Relaxed surfaces of TaRuMg2 (P4/nmm)

Miller indices refer to the conventional cell with roughly a = 3.1 Å, c = 15.0 Å. A slab's termination, or an adsorbate's site, needn't be the most stable one. Unless it was free, the lattice is the bulk crystal's, which may come from another functional.

A (001) slab (4 Mg, 2 Ru and 2 Ta atoms), relaxed in r2SCAN with the first 3 atoms held:
8
Lattice="3.1745 0 0 0 3.1745 0 0 0 27.1695" pbc="T T F"
Ta 2.381 2.381 12.345
Ru 0.794 0.794 13.747
Mg 2.381 2.381 15.403
Mg 0.794 0.794 7.457
Ru 2.381 2.381 9.108
Ta 0.794 0.794 10.506
Mg 0.794 0.794 17.521
Mg 2.381 2.381 19.693

A (001) slab (4 Mg, 2 Ru and 2 Ta atoms), relaxed in r2SCAN:
8
Lattice="3.1745 0 0 0 3.1745 0 0 0 27.1398" pbc="T T F"
Mg 2.381 2.381 7.494
Mg 0.794 0.794 9.601
Ru 2.381 2.381 11.251
Ta 0.794 0.794 12.652
Ta 2.381 2.381 14.488
Ru 0.794 0.794 15.889
Mg 2.381 2.381 17.539
Mg 0.794 0.794 19.646

A (102) slab (32 Mg, 16 Ru and 16 Ta atoms), relaxed in r2SCAN with the first 26 atoms held:
64
Lattice="3.1745 0 0 0 32.9065 0 0 0 26.8707" pbc="T T F"
Mg 0.794 3.819 11.179
Mg 2.381 1.15 11.521
Ru 0.794 24.367 11.621
Ta 0.794 11.516 11.793
Mg 0.794 31.414 11.878
Mg 2.381 22.15 12.212
Ta 2.381 9.141 12.297
Ru 2.381 29.197 12.469
Mg 0.794 19.507 12.569
Mg 2.381 16.838 12.911
Ru 0.794 7.148 13.012
Ta 0.794 27.204 13.183
Mg 0.794 14.195 13.268
Mg 2.381 4.931 13.603
Ta 2.381 24.828 13.687
Ru 2.381 11.978 13.859
Mg 0.794 2.288 13.959
Mg 2.381 32.525 14.302
Ru 0.794 22.836 14.402
Ta 0.794 9.985 14.574
Mg 0.794 29.882 14.658
Mg 2.381 20.619 14.993
Ta 2.381 7.61 15.078
Ru 2.381 27.665 15.25
Mg 0.794 17.976 15.35
Mg 2.381 15.307 15.692
Ru 0.794 10.801 7.617
Ta 0.794 30.186 7.75
Mg 2.381 8.271 7.86
Ta 2.381 27.927 8.167
Mg 0.794 5.614 8.312
Mg 2.381 2.905 8.637
Ru 0.794 26.052 8.895
Mg 0.794 0.149 9.014
Ta 0.794 12.841 9.011
Mg 2.381 23.785 9.263
Ta 2.381 10.609 9.596
Ru 2.381 30.772 9.594
Mg 0.794 21.144 9.75
Mg 2.381 18.478 10.033
Ru 0.794 8.591 10.216
Mg 0.794 15.74 10.4
Ta 0.794 28.74 10.409
Mg 2.381 6.43 10.829
Ru 2.381 13.493 10.927
Ta 2.381 26.366 10.911
Ta 0.794 25.61 15.884
Ru 0.794 5.634 15.963
Mg 0.794 12.693 16.053
Mg 2.381 3.371 16.468
Ta 2.381 23.232 16.547
Ru 2.381 10.529 16.65
Mg 0.794 0.579 16.84
Ru 0.794 21.384 17.018
Mg 2.381 30.778 17.159
Ta 0.794 8.52 17.276
Mg 0.794 28.072 17.55
Ru 2.381 25.648 17.789
Ta 2.381 6.291 17.866
Mg 2.381 19.257 17.9
Mg 0.794 16.378 18.202
Mg 2.381 13.631 18.564
Mg 0.794 10.917 18.968
Ru 2.381 8.356 19.247
